Relaxed structures from a DFT study of a regular Si-Si bond near the interface of SiO2 on Si0.5Ge0.5(001) strained to Si

They can include metastable forms and reference structures, such as a clean host or a free molecule. Learned potentials proposed many of the starting structures, and made any amorphous part.

A reaction's end (Ge44H7O69Si89, charge +1), relaxed in r2SCAN:
209
Lattice="10.8886 0 0 0 10.8886 0 0.5626 0.159 30.5215" pbc="T T T"
O 2.859 8.144 0.139
O 8.376 2.653 0.249
Si 4.383 4.135 0.631
Si 1.687 7.069 0.587
Si 3.928 9.306 0.632
Si 1.314 1.22 0.709
Si 9.128 9.088 0.747
Si 7.277 1.53 0.758
Si 9.447 3.768 0.832
Si 7.493 7.333 0.759
Si 2.793 5.384 1.873
Ge 5.617 8.216 1.943
Ge 5.714 2.787 2.042
Si 8.31 5.481 1.99
Ge 0.132 8.217 1.959
Si 2.808 10.863 2.007
Si 8.273 10.809 2.115
Ge 0.106 2.623 2.171
Ge 4.203 6.752 3.305
Ge 4.217 1.375 3.358
Si 1.53 4.07 3.397
Ge 9.71 6.777 3.425
Si 1.484 9.537 3.428
Si 7.018 4.146 3.466
Si 6.876 9.54 3.483
Ge 9.619 1.253 3.551
Si 2.875 8.164 4.74
Si 2.889 2.754 4.787
Si 8.321 2.753 4.849
Ge 5.556 5.422 4.826
Si 8.306 8.18 4.791
Ge 0.169 5.385 4.85
Ge 0.143 10.798 4.924
Ge 5.53 10.887 4.869
Ge 1.55 1.369 6.22
Ge 6.965 1.383 6.242
Si 4.197 4.073 6.233
Ge 1.569 6.805 6.211
Ge 6.974 6.811 6.218
Si 4.154 9.499 6.216
Si 9.663 4.055 6.255
Si 9.612 9.474 6.268
Si 2.873 5.412 7.637
Si 8.301 5.398 7.617
Ge 0.153 8.162 7.636
Ge 5.58 8.203 7.628
Si 2.841 10.844 7.625
Si 8.292 10.855 7.639
Ge 0.164 2.732 7.66
Ge 5.59 2.765 7.651
Ge 4.186 1.35 9.007
Si 1.552 4.071 9.048
Ge 9.652 6.761 9.023
Si 1.514 9.518 9.045
Si 6.952 9.539 9.047
Ge 9.639 1.337 9.06
Si 6.988 4.086 9.058
Ge 4.208 6.799 9.055
Si 2.897 2.739 10.44
Ge 11.038 5.378 10.44
Si 2.861 8.2 10.448
Si 8.305 8.163 10.39
Ge 5.557 10.885 10.439
Si 8.313 2.744 10.467
Ge 5.608 5.411 10.47
Ge 11.028 10.833 10.475
Ge 1.573 1.349 11.844
Ge 1.543 6.767 11.838
Si 9.6 9.472 11.817
Si 4.181 9.564 11.849
Ge 6.921 1.392 11.868
Si 4.228 4.065 11.867
Si 9.671 4.065 11.871
Ge 7.014 6.809 11.865
Ge 11.091 2.736 13.244
Ge 10.964 8.102 13.206
Ge 5.597 8.243 13.197
Si 8.226 10.799 13.175
Si 2.917 5.41 13.253
Si 8.351 5.406 13.279
Si 2.877 10.881 13.312
Ge 5.575 2.789 13.367
Ge 9.617 1.27 14.476
Si 1.473 9.431 14.539
Ge 4.272 6.853 14.619
Si 1.605 4.068 14.658
Si 7.029 4.147 14.74
Si 6.924 9.531 14.678
Ge 4.195 1.379 14.813
Ge 9.652 6.758 14.762
Si 10.906 10.692 15.798
Si 8.376 2.647 15.965
Si 2.807 8.162 15.972
Ge 11.152 5.381 16.109
Ge 5.815 5.706 16.11
Si 8.242 8.182 16.087
Si 3.064 2.989 16.201
Ge 5.627 10.877 16.188
O 1.03 0.792 16.659
Si 10.055 3.626 17.27
Si 9.421 9.716 17.305
Si 7.331 1.153 17.424
Si 4.258 4.592 17.364
Si 1.857 6.569 17.411
Si 3.976 9.602 17.364
Si 0.815 2.042 17.634
O 2.316 2.615 17.704
Ge 6.911 7.175 17.787
O 3.086 5.61 17.93
O 8.452 10.922 17.904
H 3.063 10.561 18.052
O 5.055 3.948 18.632
O 6.874 2.004 18.742
H 9.706 3.948 18.669
O 1.146 7.198 18.738
O 10.148 9.066 18.659
H 0.388 0.116 18.847
Si 5.333 8.569 18.903
O 0.375 1.068 19.075
Si 6.377 3.408 19.384
O 7.595 4.491 19.403
O 9.585 6.506 19.439
Si 10.676 7.713 19.432
Si 8.014 6.058 19.655
O 5.953 9.867 19.727
O 4.759 7.554 20.065
Si 10.953 1.28 20.763
O 5.921 3.121 20.891
O 11.075 8.191 20.927
O 0.768 2.679 21
O 9.375 1.26 21.065
O 7.764 6.328 21.249
Si 5.653 10.445 21.217
O 4.655 0.825 21.261
O 0.733 10.812 21.311
O 3.32 3.043 21.461
Si 4.76 2.377 21.725
Si 4.59 7.707 21.675
O 1.627 5.039 21.844
O 7.052 10.965 21.817
Si 10.937 9.448 21.927
Si 1.844 3.43 21.985
O 3.061 7.338 22.043
Si 8.593 0.289 22.15
O 4.974 9.239 22.066
O 9.355 9.751 22.107
O 5.544 6.698 22.487
Si 7.036 6.119 22.695
Si 2.345 6.119 22.827
O 6.999 4.559 23.151
O 5.218 2.541 23.266
O 0.765 9.175 23.326
O 1.488 2.838 23.439
O 8.75 0.965 23.589
O 3.467 5.255 23.607
O 1.323 6.699 23.924
O 7.739 6.971 23.875
Si 6.21 3.511 24.117
H 1.893 3.199 24.238
Si 0.666 8.059 24.497
O 10.025 7.749 24.807
Si 8.079 1.205 25.041
O 7.204 2.564 24.963
O 5.332 4.373 25.165
Si 3.902 5.112 25.154
Si 8.584 7.213 25.238
O 7.173 10.794 25.422
O 2.728 4.175 25.777
O 4.006 6.563 25.841
O 1.392 8.606 25.806
O 8.718 5.802 26.035
O 9.306 1.424 26.063
O 7.943 8.36 26.189
O 5.424 8.815 26.193
Si 6.862 9.545 26.426
H 2.834 10.601 26.388
O 0.762 2.659 26.648
Si 4.54 7.653 26.922
Si 2.159 9.435 26.968
Si 2.036 3.549 27.101
Si 10.165 2.225 27.17
O 9.38 3.608 27.505
Si 8.981 5.185 27.514
O 3.264 8.4 27.585
O 3.134 2.619 27.829
O 5.298 4.158 27.918
O 6.899 10.167 27.924
O 5.429 6.834 28.007
O 1.625 4.772 28.06
O 1.094 9.945 28.074
O 10.196 6.038 28.197
O 5.391 1.457 28.253
O 10.369 1.185 28.399
O 7.615 5.346 28.354
Si 4.579 2.827 28.521
Si 6.029 5.448 28.602
Si 6.158 0.233 29.003
Si 0.596 5.527 29.05
Si 11.021 10.752 29.096
O 9.901 9.735 29.689
O 1.424 6.711 29.775
H 7.75 7.268 29.85
O 5.093 10.217 29.825
O 7.255 0.91 29.969
O 4.422 3.131 30.106
O 10.924 4.455 30.111
H 2.438 2.26 30.208
O 5.744 5.388 30.203
O 0.946 0.302 30.416

A reaction's end (Ge44H7O69Si89, charge +1), relaxed in r2SCAN:
209
Lattice="10.8886 0 0 0 10.8886 0 0.5626 0.159 30.5215" pbc="T T T"
O 2.865 8.153 0.135
O 8.38 2.662 0.252
Si 4.398 4.14 0.628
Si 1.692 7.079 0.582
Si 3.935 9.315 0.621
Si 1.317 1.233 0.703
Si 9.137 9.096 0.741
Si 7.285 1.536 0.76
Si 9.448 3.778 0.835
Si 7.501 7.341 0.753
Si 2.801 5.39 1.864
Ge 5.623 8.224 1.935
Ge 5.722 2.794 2.044
Si 8.312 5.49 1.99
Ge 0.139 8.226 1.957
Si 2.812 10.872 1.998
Si 8.282 10.815 2.113
Ge 0.11 2.632 2.17
Ge 4.208 6.76 3.297
Ge 4.22 1.382 3.351
Si 1.537 4.079 3.39
Ge 9.715 6.786 3.42
Si 1.491 9.546 3.423
Si 7.023 4.154 3.466
Si 6.881 9.546 3.477
Ge 9.626 1.259 3.55
Si 2.88 8.17 4.732
Si 2.893 2.761 4.781
Si 8.327 2.759 4.846
Ge 0.174 5.392 4.843
Ge 5.558 5.43 4.823
Si 8.31 8.186 4.785
Ge 0.15 10.803 4.922
Ge 5.534 10.893 4.861
Ge 1.557 1.376 6.215
Ge 6.968 1.388 6.236
Si 4.199 4.08 6.228
Si 9.668 4.062 6.248
Ge 1.573 6.811 6.203
Ge 6.978 6.818 6.213
Si 4.159 9.505 6.208
Si 9.614 9.48 6.263
Ge 5.593 2.77 7.644
Si 2.873 5.419 7.63
Si 8.306 5.403 7.609
Ge 0.155 8.165 7.628
Ge 5.582 8.21 7.621
Si 2.849 10.849 7.619
Si 8.292 10.861 7.633
Ge 0.166 2.737 7.652
Ge 4.196 1.353 9.006
Si 1.552 4.075 9.04
Si 6.99 4.091 9.048
Ge 4.209 6.806 9.045
Ge 9.655 6.764 9.019
Si 1.516 9.524 9.033
Si 6.953 9.543 9.043
Ge 9.639 1.345 9.051
Si 2.897 2.741 10.428
Ge 11.037 5.377 10.437
Si 2.86 8.208 10.436
Si 8.304 8.166 10.383
Ge 5.566 10.889 10.446
Si 8.313 2.75 10.459
Ge 5.609 5.417 10.456
Ge 11.028 10.837 10.46
Ge 1.568 1.352 11.831
Si 4.229 4.068 11.847
Ge 1.548 6.772 11.824
Si 9.604 9.477 11.803
Si 4.175 9.567 11.843
Ge 6.939 1.396 11.876
Si 9.664 4.068 11.869
Ge 7.011 6.811 11.856
Ge 11.094 2.741 13.237
Si 2.924 5.414 13.232
Ge 10.951 8.093 13.187
Ge 5.595 8.248 13.185
Si 8.254 10.801 13.185
Si 8.34 5.409 13.276
Si 2.868 10.889 13.305
Ge 5.572 2.797 13.352
Ge 9.642 1.282 14.507
Si 1.465 9.418 14.52
Si 1.6 4.09 14.633
Ge 4.28 6.844 14.604
Si 7.013 4.149 14.735
Si 6.922 9.537 14.66
Ge 4.183 1.396 14.799
Ge 9.633 6.772 14.754
Si 10.863 10.617 15.814
Si 2.794 8.136 15.949
Si 8.345 2.64 15.961
Ge 11.136 5.39 16.081
Ge 5.813 5.71 16.119
Si 8.233 8.205 16.079
Si 3.042 3.015 16.181
Ge 5.625 10.89 16.159
O 1.127 0.714 16.708
H 1.924 0.232 17.049
Si 10.05 3.614 17.204
Si 4.008 9.561 17.313
Si 7.308 1.148 17.436
Si 4.243 4.598 17.362
Si 1.83 6.564 17.407
Si 9.394 9.705 17.374
O 2.297 2.592 17.661
Si 0.775 2.054 17.767
Ge 6.926 7.172 17.793
O 3.064 5.611 17.918
O 8.412 10.912 17.919
H 3.06 10.542 17.972
O 5.023 3.945 18.629
H 9.707 3.939 18.605
O 6.817 1.991 18.739
O 1.121 7.199 18.723
O 10.014 8.947 18.684
Si 5.332 8.556 18.916
O 11.218 1.237 19.071
Si 6.335 3.394 19.394
O 7.564 4.464 19.396
O 9.6 6.4 19.451
Si 10.643 7.654 19.454
Si 8.019 6.015 19.663
O 5.917 9.866 19.729
O 4.743 7.534 20.054
Si 10.931 1.246 20.673
O 5.868 3.118 20.896
O 11.043 8.132 20.94
O 9.341 1.189 21.01
O 0.693 2.613 21.189
O 7.754 6.314 21.242
Si 5.639 10.423 21.239
O 0.709 10.769 21.245
O 4.652 0.808 21.29
O 3.276 2.997 21.51
Si 4.566 7.676 21.671
Si 4.728 2.361 21.755
O 7.047 10.902 21.836
O 1.595 4.98 21.92
Si 10.937 9.433 21.901
O 3.043 7.28 22.021
Si 8.598 0.258 22.131
Si 1.805 3.365 22.088
O 4.938 9.21 22.06
O 9.357 9.716 22.137
O 5.539 6.681 22.477
Si 7.032 6.11 22.693
Si 2.337 6.081 22.851
O 7.004 4.551 23.145
O 5.222 2.536 23.285
O 0.794 9.16 23.292
O 8.745 0.968 23.561
O 1.554 2.822 23.582
O 3.487 5.25 23.626
O 7.734 6.969 23.869
O 1.347 6.695 23.959
Si 6.222 3.506 24.122
H 1.995 3.228 24.337
Si 0.676 8.069 24.48
O 10.03 7.76 24.782
Si 8.102 1.207 25.02
O 7.222 2.565 24.967
O 5.36 4.379 25.176
Si 3.931 5.12 25.168
Si 8.595 7.218 25.221
O 7.196 10.8 25.423
O 2.765 4.191 25.814
O 4.037 6.576 25.842
O 1.382 8.634 25.796
O 9.336 1.43 26.036
O 8.735 5.809 26.022
O 7.954 8.359 26.182
O 5.437 8.833 26.205
Si 6.883 9.553 26.424
H 2.842 10.617 26.385
O 0.779 2.674 26.665
Si 4.551 7.669 26.926
Si 2.162 9.45 26.956
Si 2.054 3.555 27.122
Si 10.175 2.231 27.155
O 9.381 3.61 27.493
Si 8.988 5.188 27.499
O 3.265 8.411 27.575
O 3.144 2.614 27.849
O 5.301 4.169 27.923
O 6.925 10.172 27.926
O 5.431 6.849 28.022
O 1.646 4.775 28.087
O 1.105 9.958 28.073
O 5.414 1.465 28.25
O 10.205 6.037 28.189
O 7.622 5.357 28.34
O 10.365 1.191 28.39
Si 4.594 2.83 28.524
Si 6.037 5.46 28.599
Si 6.174 0.237 28.996
Si 0.6 5.535 29.052
Si 11.025 10.764 29.086
O 9.911 9.743 29.686
O 1.418 6.728 29.777
H 7.763 7.269 29.845
O 5.103 10.223 29.816
O 7.262 0.91 29.977
O 4.445 3.128 30.112
O 10.924 4.472 30.12
H 2.446 2.28 30.212
O 5.763 5.391 30.205
O 0.946 0.321 30.41

A reaction's end (Ge44H7O69Si89, charge +1), relaxed in r2SCAN:
209
Lattice="10.8886 0 0 0 10.8886 0 0.5626 0.159 30.5215" pbc="T T T"
O 2.87 8.165 0.125
O 8.387 2.671 0.247
Si 4.403 4.155 0.622
Si 1.697 7.092 0.577
Si 3.945 9.325 0.609
Si 1.319 1.253 0.7
Si 9.145 9.106 0.739
Si 7.291 1.545 0.753
Si 9.451 3.788 0.836
Si 7.505 7.353 0.753
Si 2.803 5.401 1.86
Ge 5.625 8.235 1.935
Ge 5.728 2.807 2.038
Si 8.316 5.502 1.992
Ge 0.145 8.237 1.957
Si 2.817 10.884 1.986
Si 8.285 10.825 2.11
Ge 0.111 2.642 2.175
Ge 4.222 1.397 3.346
Ge 4.209 6.771 3.297
Si 1.538 4.092 3.391
Ge 9.718 6.799 3.422
Si 1.498 9.562 3.419
Si 7.025 4.165 3.468
Si 6.883 9.56 3.477
Ge 9.624 1.27 3.553
Si 2.882 8.184 4.734
Si 2.895 2.773 4.781
Si 8.327 2.771 4.85
Ge 0.175 5.405 4.847
Ge 5.559 5.441 4.824
Si 8.311 8.2 4.788
Ge 0.152 10.815 4.922
Ge 5.535 10.907 4.861
Ge 1.554 1.391 6.217
Ge 6.966 1.403 6.241
Si 4.199 4.093 6.232
Ge 1.574 6.827 6.208
Ge 6.978 6.832 6.215
Si 4.159 9.52 6.211
Si 9.668 4.076 6.253
Si 9.617 9.494 6.268
Si 2.873 5.433 7.637
Si 8.303 5.417 7.615
Ge 0.155 8.178 7.637
Ge 5.582 8.223 7.625
Si 2.843 10.862 7.622
Si 8.294 10.876 7.639
Ge 0.167 2.752 7.659
Ge 5.59 2.783 7.652
Ge 4.183 1.369 9.01
Ge 9.653 6.776 9.026
Si 1.515 9.538 9.043
Si 6.952 9.558 9.046
Ge 9.64 1.362 9.061
Si 1.552 4.092 9.05
Si 6.987 4.107 9.056
Ge 4.208 6.82 9.054
Si 2.892 2.757 10.443
Si 2.858 8.219 10.449
Si 8.303 8.181 10.388
Ge 5.554 10.902 10.441
Si 8.312 2.77 10.468
Ge 5.604 5.43 10.469
Ge 11.036 5.392 10.451
Ge 11.029 10.855 10.473
Ge 1.544 6.788 11.843
Si 9.601 9.491 11.81
Ge 1.565 1.371 11.852
Ge 6.916 1.416 11.864
Si 4.223 4.085 11.868
Si 9.665 4.082 11.887
Ge 7.01 6.828 11.864
Si 4.173 9.585 11.854
Ge 10.96 8.127 13.206
Ge 5.585 8.253 13.197
Si 8.221 10.816 13.162
Ge 11.077 2.744 13.266
Si 2.909 5.422 13.259
Si 8.344 5.437 13.29
Si 2.87 10.903 13.321
Ge 5.57 2.806 13.367
Ge 9.599 1.259 14.496
Si 1.466 9.449 14.548
Ge 4.269 6.863 14.625
Si 1.591 4.087 14.665
Si 7.017 4.167 14.739
Si 6.921 9.554 14.661
Ge 4.175 1.419 14.822
Ge 9.649 6.799 14.77
Si 10.95 10.745 15.843
Si 8.399 2.692 15.96
Si 2.802 8.178 15.969
Ge 11.128 5.397 16.107
Ge 5.815 5.722 16.122
Si 8.235 8.24 16.096
Si 3.026 3.008 16.228
Ge 5.597 10.865 16.17
O 1.083 0.896 16.58
Si 10.093 3.617 17.279
Si 9.513 9.689 17.346
Si 7.226 1.259 17.368
Si 4.23 4.619 17.361
Si 1.831 6.593 17.401
Si 3.965 9.602 17.383
Si 0.822 2.004 17.734
O 2.314 2.651 17.727
Ge 6.936 7.178 17.796
O 3.069 5.65 17.921
O 8.441 0.093 18.055
H 3.063 10.572 18.065
O 5.015 3.981 18.638
H 9.64 3.987 18.632
O 6.815 2.025 18.742
O 1.113 7.232 18.718
O 9.999 8.979 18.736
Si 5.327 8.542 18.904
H 8.671 0.332 18.983
O 11.237 1.171 19.049
Si 6.307 3.426 19.416
O 7.542 4.482 19.456
O 9.6 6.417 19.468
Si 10.65 7.66 19.477
Si 8.016 6.036 19.68
O 5.948 9.83 19.744
O 4.738 7.51 20.038
Si 10.944 1.183 20.638
O 9.313 1.025 20.868
O 5.82 3.099 20.898
O 11.055 8.117 20.967
O 0.617 2.564 21.216
O 4.668 0.768 21.307
O 7.761 6.35 21.26
Si 5.635 10.372 21.251
O 0.724 10.744 21.283
O 3.223 2.907 21.526
Si 4.544 7.635 21.65
Si 4.699 2.323 21.765
O 1.576 4.926 21.919
Si 10.968 9.404 21.946
O 7.054 10.821 21.857
O 3.021 7.226 21.993
Si 8.605 0.2 22.12
Si 1.757 3.309 22.098
O 4.909 9.167 22.057
O 9.387 9.678 22.206
O 5.514 6.641 22.458
Si 7.016 6.102 22.692
Si 2.329 6.029 22.838
O 7.003 4.534 23.117
O 5.208 2.521 23.287
O 0.839 9.123 23.326
O 8.766 1.019 23.488
O 1.505 2.793 23.601
O 3.49 5.207 23.608
O 7.677 6.957 23.894
O 1.355 6.643 23.96
Si 6.223 3.496 24.104
H 1.962 3.202 24.345
Si 0.675 8.008 24.491
O 10.014 7.703 24.715
O 7.233 2.556 24.939
Si 8.138 1.216 24.971
O 5.373 4.373 25.163
Si 3.945 5.117 25.151
Si 8.584 7.2 25.216
O 7.26 10.788 25.374
O 2.778 4.207 25.82
O 4.068 6.587 25.796
O 1.33 8.538 25.847
O 9.38 1.447 25.973
O 8.726 5.795 26.022
O 7.992 8.362 26.182
O 5.475 8.841 26.173
H 2.784 10.566 26.288
Si 6.921 9.562 26.398
O 0.796 2.689 26.662
Si 4.583 7.675 26.887
Si 2.15 9.413 26.937
Si 10.191 2.23 27.128
Si 2.071 3.565 27.126
O 9.382 3.597 27.481
Si 8.995 5.176 27.497
O 3.298 8.415 27.54
O 3.157 2.615 27.845
O 5.312 4.173 27.912
O 6.945 10.2 27.892
O 5.459 6.85 27.983
O 1.666 4.779 28.101
O 1.134 9.95 28.078
O 5.425 1.471 28.244
O 10.219 6.026 28.171
O 10.367 1.169 28.346
O 7.636 5.348 28.35
Si 4.608 2.836 28.52
Si 6.048 5.464 28.588
Si 6.192 0.242 28.982
Si 0.609 5.541 29.052
Si 11.039 10.764 29.072
O 9.927 9.746 29.682
O 1.418 6.743 29.772
H 7.766 7.282 29.845
O 5.129 10.216 29.8
O 7.277 0.916 29.966
O 4.46 3.136 30.106
O 10.928 4.484 30.122
H 2.451 2.314 30.223
O 5.755 5.411 30.19
O 0.951 0.352 30.389

A reaction's end (Ge44H7O69Si89, charge +1), relaxed in r2SCAN:
209
Lattice="10.8886 0 0 0 10.8886 0 0.5626 0.159 30.5215" pbc="T T T"
O 2.871 8.158 0.134
O 8.386 2.668 0.25
Si 4.401 4.145 0.622
Si 1.698 7.084 0.579
Si 3.943 9.319 0.619
Si 1.322 1.238 0.7
Si 9.143 9.1 0.74
Si 7.291 1.541 0.754
Si 9.454 3.783 0.835
Si 7.506 7.347 0.753
Si 2.805 5.395 1.862
Ge 5.628 8.229 1.937
Ge 5.728 2.8 2.039
Si 8.318 5.496 1.991
Ge 0.145 8.231 1.956
Si 2.819 10.879 1.994
Si 8.286 10.82 2.11
Ge 0.114 2.635 2.171
Ge 4.225 1.391 3.349
Ge 4.211 6.766 3.297
Si 1.54 4.085 3.389
Ge 9.719 6.794 3.421
Si 1.498 9.555 3.42
Si 7.026 4.161 3.465
Si 6.886 9.554 3.477
Ge 9.627 1.266 3.55
Si 2.884 8.179 4.733
Si 2.897 2.769 4.781
Si 8.329 2.768 4.846
Ge 0.178 5.4 4.844
Ge 5.562 5.437 4.822
Si 8.314 8.195 4.787
Ge 0.155 10.812 4.918
Ge 5.538 10.902 4.861
Ge 1.556 1.386 6.214
Ge 6.97 1.399 6.238
Si 4.202 4.09 6.229
Ge 1.576 6.822 6.205
Ge 6.981 6.827 6.213
Si 4.162 9.516 6.21
Si 9.67 4.072 6.25
Si 9.622 9.49 6.263
Ge 5.594 2.781 7.648
Si 2.878 5.431 7.633
Si 8.305 5.413 7.613
Ge 0.158 8.175 7.633
Ge 5.586 8.219 7.622
Si 2.846 10.859 7.618
Si 8.302 10.874 7.631
Ge 0.171 2.75 7.655
Ge 4.185 1.368 9.003
Si 1.556 4.09 9.043
Ge 9.656 6.774 9.021
Si 1.519 9.534 9.039
Si 6.964 9.555 9.035
Ge 9.642 1.362 9.055
Si 6.989 4.103 9.056
Ge 4.213 6.817 9.051
Si 2.899 2.762 10.437
Ge 11.04 5.391 10.442
Si 2.864 8.218 10.444
Si 8.306 8.176 10.386
Ge 5.571 10.903 10.419
Si 8.315 2.766 10.468
Ge 5.608 5.428 10.468
Ge 11.032 10.854 10.463
Ge 1.568 1.372 11.837
Ge 1.55 6.781 11.835
Si 9.605 9.493 11.803
Si 4.204 9.582 11.828
Ge 6.914 1.414 11.861
Si 4.228 4.086 11.869
Si 9.666 4.088 11.88
Ge 7.014 6.824 11.865
Ge 10.964 8.126 13.192
Ge 5.588 8.246 13.199
Si 8.207 10.799 13.155
Ge 11.089 2.756 13.253
Si 2.911 5.421 13.261
Si 8.347 5.436 13.295
Si 2.925 10.929 13.277
Ge 5.575 2.811 13.371
Ge 9.531 1.317 14.466
Si 1.558 9.425 14.468
Ge 4.268 6.859 14.633
Si 1.598 4.088 14.674
Si 6.902 9.557 14.672
Ge 4.185 1.428 14.832
Si 7.019 4.169 14.752
Ge 9.671 6.791 14.768
Si 11.098 10.886 15.581
Si 8.367 2.693 16.003
Si 2.814 8.184 15.986
Ge 11.13 5.39 16.114
Ge 5.799 5.709 16.139
Si 8.221 8.202 16.069
Si 3.027 3.014 16.247
Ge 5.607 10.893 16.181
O 1.097 0.955 16.52
H 10.56 10.033 16.847
Si 10.084 3.62 17.284
Si 7.279 1.192 17.422
Si 4.211 4.63 17.401
Si 1.806 6.612 17.409
Si 3.981 9.614 17.383
Si 9.202 9.609 17.567
Si 0.808 2.011 17.736
O 2.304 2.653 17.739
Ge 6.933 7.156 17.809
O 3.046 5.674 17.938
O 8.416 10.97 17.931
H 3.063 10.57 18.063
H 9.649 3.989 18.64
O 6.76 2.016 18.723
O 4.991 4.008 18.685
O 1.058 7.282 18.695
Si 5.333 8.547 18.915
O 9.835 8.909 18.873
O 11.231 1.132 19.011
Si 6.297 3.406 19.418
O 7.54 4.457 19.435
O 9.613 6.34 19.515
Si 10.615 7.619 19.537
Si 8.017 5.997 19.694
O 5.952 9.836 19.742
O 4.75 7.513 20.049
Si 10.957 1.186 20.614
O 5.856 3.093 20.917
O 9.368 1.133 20.978
O 11.063 8.084 21.009
O 0.711 2.568 21.115
O 0.739 10.728 21.235
O 4.676 0.769 21.315
O 7.744 6.321 21.266
Si 5.665 10.387 21.253
O 3.274 2.945 21.538
Si 4.562 7.647 21.664
Si 4.729 2.322 21.78
O 7.078 10.857 21.846
O 1.598 4.947 21.885
Si 10.973 9.416 21.938
O 3.034 7.254 22.004
Si 8.628 0.241 22.131
Si 1.786 3.326 22.055
O 4.953 9.173 22.065
O 9.397 9.705 22.188
O 5.515 6.638 22.477
Si 7.014 6.092 22.709
Si 2.329 6.048 22.826
O 7.006 4.529 23.148
O 5.229 2.504 23.307
O 0.838 9.154 23.33
O 8.751 0.997 23.542
O 1.478 2.805 23.548
O 3.476 5.221 23.612
O 1.334 6.658 23.934
O 7.688 6.957 23.895
Si 6.224 3.49 24.131
H 1.919 3.204 24.307
Si 0.673 8.027 24.481
O 10.013 7.732 24.727
Si 8.117 1.207 25.01
O 7.228 2.561 24.985
O 5.356 4.373 25.172
Si 3.927 5.114 25.153
Si 8.589 7.207 25.219
O 7.223 10.79 25.409
O 2.761 4.194 25.81
O 4.043 6.577 25.816
O 1.345 8.538 25.838
O 9.353 1.425 26.026
O 8.742 5.801 26.023
O 7.979 8.357 26.19
O 5.459 8.826 26.188
H 2.793 10.565 26.304
Si 6.902 9.549 26.415
O 0.787 2.675 26.662
Si 4.565 7.664 26.902
Si 2.148 9.412 26.94
Si 2.061 3.556 27.119
Si 10.184 2.227 27.15
O 9.387 3.603 27.494
Si 8.996 5.182 27.5
O 3.284 8.41 27.559
O 3.152 2.613 27.844
O 5.314 4.162 27.918
O 6.933 10.175 27.916
O 5.442 6.84 27.998
O 1.656 4.772 28.092
O 1.12 9.95 28.071
O 5.418 1.461 28.247
O 10.214 6.032 28.186
O 7.632 5.353 28.344
O 10.377 1.183 28.382
Si 4.602 2.828 28.52
Si 6.045 5.457 28.591
Si 6.184 0.236 28.991
Si 0.61 5.536 29.051
Si 11.039 10.759 29.081
O 9.922 9.741 29.685
O 1.426 6.733 29.773
H 7.766 7.275 29.845
O 5.118 10.221 29.815
O 7.273 0.914 29.97
O 4.451 3.129 30.108
O 10.934 4.478 30.125
H 2.447 2.292 30.212
O 5.761 5.398 30.195
O 0.959 0.321 30.403
